Relaxed structures from a DFT study of the fcc Cu(111) / 3 atomic planes of hcp Ti(0001) / 7 atomic planes of N-terminated rock-salt TiN(111) / fcc Cu(111) junction

They can include metastable forms and reference structures, such as a clean host or a free molecule. Learned potentials proposed many of the starting structures, and made any amorphous part.

One of the parted halves (Cu65), relaxed in r2SCAN with the first 26 atoms held:
65
Lattice="8.9903 0 0 -4.4951 7.7858 0 0 0 47" pbc="T T F"
Cu 6.072 0.46 38.09
Cu 3.651 1.059 38.09
Cu 1.231 1.658 38.09
Cu -1.189 2.257 38.09
Cu 5.38 2.855 38.09
Cu 2.96 3.454 38.09
Cu 0.539 4.053 38.09
Cu -1.881 4.652 38.09
Cu 4.689 5.251 38.09
Cu 2.268 5.85 38.09
Cu -0.152 6.449 38.09
Cu -2.573 7.048 38.09
Cu 3.997 7.647 38.09
Cu 4.689 0.061 40.175
Cu 2.268 0.659 40.175
Cu -0.152 1.258 40.175
Cu 6.418 1.857 40.175
Cu 3.997 2.456 40.175
Cu 1.577 3.055 40.175
Cu -0.844 3.654 40.175
Cu 5.726 4.253 40.175
Cu 3.306 4.852 40.175
Cu 0.885 5.451 40.175
Cu -1.535 6.05 40.175
Cu 5.035 6.649 40.175
Cu 2.614 7.247 40.175
Cu 6.077 0.45 31.871
Cu 3.654 1.048 31.868
Cu 1.236 1.648 31.87
Cu -1.185 2.246 31.871
Cu 5.386 2.844 31.872
Cu 2.965 3.445 31.872
Cu 0.544 4.043 31.872
Cu -1.877 4.642 31.872
Cu 4.692 5.24 31.875
Cu 2.273 5.84 31.874
Cu -0.149 6.438 31.871
Cu -2.568 7.037 31.869
Cu 4.002 7.637 31.874
Cu 4.694 0.055 33.937
Cu 2.274 0.654 33.935
Cu -0.146 1.255 33.938
Cu 6.424 1.851 33.938
Cu 4.004 2.45 33.936
Cu 1.584 3.049 33.937
Cu -0.836 3.649 33.938
Cu 5.733 4.246 33.938
Cu 3.311 4.846 33.939
Cu 0.89 5.445 33.937
Cu -1.531 6.044 33.937
Cu 5.04 6.643 33.938
Cu 2.62 7.242 33.938
Cu 0.887 0.258 36.014
Cu 7.457 0.856 36.015
Cu 5.036 1.455 36.014
Cu 2.616 2.054 36.013
Cu 0.197 2.654 36.015
Cu 6.766 3.252 36.015
Cu 4.344 3.851 36.014
Cu 1.923 4.45 36.015
Cu -0.497 5.05 36.014
Cu -2.918 5.648 36.014
Cu 3.653 6.246 36.015
Cu 1.233 6.846 36.014
Cu -1.189 7.444 36.013
